Relaxed crystal structures

Bi2TeBr (R-3m), relaxed in r2SCAN+rVV10:
{"group": "R-3m", "cell": {"a": 4.357, "c": 51.574}, "sites": [["Bi", "6c", 0, 0, 0.0624], ["Bi", "6c", 0, 0, 0.1829], ["Br", "6c", 0, 0, 0.3052], ["Te", "6c", 0, 0, 0.4291]]}

LaBi3O4Br4 (Amm2), relaxed in r2SCAN+rVV10:
{"group": "Amm2", "cell": {"a": 3.976, "b": 7.924, "c": 16.033}, "sites": [["La", "2a", 0, 0, 0], ["Bi", "2a", 0, 0, 0.4872], ["Bi", "4e", 0.5, 0.2468, 0.839], ["O", "2b", 0.5, 0, 0.4149], ["O", "2b", 0.5, 0, 0.9149], ["O", "4d", 0, 0.2422, 0.4141], ["Br", "2a", 0, 0, 0.2403], ["Br", "2a", 0, 0, 0.7426], ["Br", "4e", 0.5, 0.2469, 0.0888]]}

LaBi3O4Br4 (C2/m), relaxed in r2SCAN+rVV10:
{"group": "C2/m", "cell": {"a": 11.215, "b": 11.216, "c": 8.056, "beta": 90.03}, "sites": [["La", "4i", 0.1246, 0, 0.1708], ["Bi", "4i", 0.6254, 0, 0.1501], ["Bi", "8j", 0.3751, 0.2501, 0.1477], ["O", "8j", 0.2542, 0.1266, -0.0021], ["O", "4g", 0, 0.1307, 0], ["O", "4g", 0, 0.3777, 0], ["Br", "4i", 0.3734, 0, 0.3455], ["Br", "4i", 0.8761, 0, 0.3465], ["Br", "8j", 0.1249, 0.2482, 0.3469]]}

LaBiO2Br2 (Cm), no spin, relaxed in r2SCAN+rVV10:
{"group": "Cm", "cell": {"a": 11.377, "b": 11.378, "c": 7.843, "beta": 90.04}, "sites": [["La", "2a", 0.125, 0, 0.168], ["La", "4b", 0.3752, 0.2501, 0.1723], ["La", "2a", 0.8756, 0, 0.8347], ["Bi", "2a", 0.6247, 0, 0.1453], ["Bi", "2a", 0.3738, 0, 0.8544], ["Bi", "4b", 0.6249, 0.2508, 0.8572], ["O", "4b", 0.253, 0.125, 0.0017], ["O", "4b", 0.7442, 0.1255, 0.0053], ["O", "4b", 0.0017, 0.1293, 0.0042], ["O", "4b", 0.0013, 0.3793, 0.0026], ["Br", "2a", 0.3722, 0, 0.3548], ["Br", "2a", 0.8776, 0, 0.3536], ["Br", "4b", 0.1252, 0.2469, 0.3551], ["Br", "2a", 0.6283, 0, 0.6514], ["Br", "2a", 0.1226, 0, 0.6505], ["Br", "4b", 0.8753, 0.2476, 0.6489]]}
